Relaxed structures from a DFT study of gaseous IrS3; name: iridium trisulfide

They can include metastable forms and fragments. An ion may have rearranged or come apart. Learned potentials proposed many of the starting structures.

The neutral form of IrS3 (1 Ir and 3 S atoms, doublet), relaxed in ωB97X-D3(BJ):
4
pbc="F F F"
Ir 0.03 0.031 0.011
S 0.414 -2.007 0.095
S -1.866 0.535 -0.663
S 1.422 1.442 0.557

The cation of IrS3 (1 Ir and 3 S atoms, charge +1, singlet), relaxed in ωB97X-D3(BJ):
4
pbc="F F F"
Ir -0.594 0.283 0.43
S 0.934 -1.261 0.092
S -2.04 0.482 -0.995
S 1.701 0.496 0.473

The anion of IrS3 (1 Ir and 3 S atoms, charge -1, triplet), relaxed in ωB97X-D3(BJ):
4
pbc="F F F"
Ir 0 0 0
S 0.577 -2.011 -0.14
S -1.941 0.574 -0.55
S 1.364 1.437 0.69
